Relaxed structures from a DFT study of a free-standing 0.62 nm thick (111) film of Cu (Fm-3m); 3 atomic layers, with 9 Cl atoms/nm² adsorbed in an ordered layer on the top face

They can include metastable forms, forms that only their symmetry keeps from distorting, and reference structures, such as a clean host or a free molecule. Many lattices were held, and may come from another functional.

A film (1 Cl and 6 Cu atoms), relaxed in PBEsol:
7
Lattice="3.7926 2.1896 0 -1.2642 2.1896 0 0 0 19.1" pbc="T T F"
Cu -0.044 1.438 7.474
Cu 2.482 1.436 7.469
Cu 1.195 0.693 9.536
Cu 2.456 2.881 9.492
Cu 3.71 2.146 11.511
Cu 1.154 2.13 11.568
Cl 2.67 1.551 13.502

A film (1 Cl and 6 Cu atoms), relaxed in PBEsol:
7
Lattice="3.7926 2.1896 0 -1.2642 2.1896 0 0 0 19.1" pbc="T T F"
Cu -0.091 1.399 7.508
Cu 1.17 3.592 7.511
Cu 2.423 2.863 9.533
Cu -0.097 2.843 9.566
Cu 1.149 2.095 11.582
Cu 3.673 2.161 11.566
Cl 2.447 2.066 13.565

A film (1 Cl and 6 Cu atoms), relaxed in PBEsol:
7
Lattice="3.7926 2.1896 0 -1.2642 2.1896 0 0 0 19.1" pbc="T T F"
Cu -0.102 1.429 7.5
Cu 2.424 1.429 7.499
Cu 2.419 2.89 9.521
Cu 1.158 0.694 9.561
Cu 3.683 2.177 11.543
Cu 1.136 2.143 11.591
Cl 2.589 1.696 13.533

A film (1 Cl and 6 Cu atoms), relaxed in PBEsol:
7
Lattice="3.7926 2.1896 0 -1.2642 2.1896 0 0 0 19.1" pbc="T T F"
Cu 0.041 1.483 7.463
Cu 2.566 1.481 7.456
Cu 1.305 0.754 9.487
Cu 2.564 2.94 9.509
Cu 0.024 0.014 11.512
Cu 1.313 2.218 11.534
Cl 1.083 0.626 13.485

A film (1 Cl and 6 Cu atoms, net moment 0.1 μB), relaxed in r2SCAN:
7
Lattice="3.7926 2.1896 0 -1.2642 2.1896 0 0 0 19.1" pbc="T T F"
Cu 0.051 1.49 7.441
Cu 2.576 1.488 7.435
Cu 1.313 0.758 9.476
Cu 2.574 2.946 9.503
Cu 0.025 0.015 11.514
Cu 1.318 2.221 11.529
Cl 1.038 0.6 13.547

A film (1 Cl and 6 Cu atoms), relaxed in PBEsol:
7
Lattice="3.7926 2.1896 0 -1.2642 2.1896 0 0 0 19.1" pbc="T T F"
Cu 0.015 1.477 7.483
Cu 2.548 1.479 7.498
Cu 1.257 0.734 9.519
Cu 2.538 2.933 9.541
Cu 1.246 2.187 11.516
Cu 3.779 2.19 11.585
Cl 0.016 0.018 13.815

A film (1 Cl and 6 Cu atoms), relaxed in r2SCAN:
7
Lattice="3.7926 2.1896 0 -1.2642 2.1896 0 0 0 19.1" pbc="T T F"
Cu 0.005 1.471 7.461
Cu 2.536 1.473 7.483
Cu 1.255 0.733 9.51
Cu 2.538 2.934 9.533
Cu 1.258 2.194 11.507
Cu -0.003 0.006 11.594
Cl 0.017 0.018 13.869
